Relaxed crystal structures

GaAlO3 (R3m), relaxed in HSE06:
{"group": "R3m", "cell": {"a": 3.062, "c": 17.51}, "sites": [["Al", "3a", 0, 0, 0.006], ["Ga", "3a", 0, 0, 0.5057], ["O", "3a", 0, 0, 0.1167], ["O", "3a", 0, 0, 0.8963], ["O", "3a", 0, 0, 0.34]]}

ZnGeO3 (R3m), relaxed in r2SCAN:
{"group": "R3m", "cell": {"a": 3.268, "c": 16.89}, "sites": [["Ge", "3a", 0, 0, 0], ["Zn", "3a", 0, 0, 0.4995], ["O", "3a", 0, 0, 0.1056], ["O", "3a", 0, 0, 0.8946], ["O", "3a", 0, 0, 0.3335]]}

MgSnO3 (R3m), relaxed in r2SCAN:
{"group": "R3m", "cell": {"a": 3.413, "c": 17.337}, "sites": [["Mg", "3a", 0, 0, 0.005], ["Sn", "3a", 0, 0, 0.4909], ["O", "3a", 0, 0, 0.125], ["O", "3a", 0, 0, 0.8873], ["O", "3a", 0, 0, 0.361]]}
